Relaxed surfaces of ScS (Fm-3m)

Miller indices refer to the conventional cell with roughly a = 5.1 Å. A slab's termination, or an adsorbate's site, needn't be the most stable one. Unless it was free, the lattice is the bulk crystal's, which may come from another functional.

A (100) slab (6 S and 6 Sc atoms), relaxed in LDA:
12
Lattice="3.6049 0 0 0 3.6049 0 0 0 27.6452" pbc="T T F"
S 1.802 1.802 7.297
Sc 0 0 7.635
S 0 0 10.033
Sc 1.802 1.802 9.973
Sc 0 0 12.509
S 1.802 1.802 12.561
S 0 0 15.084
Sc 1.802 1.802 15.137
S 1.802 1.802 17.612
Sc 0 0 17.672
Sc 1.802 1.802 20.01
S 0 0 20.348
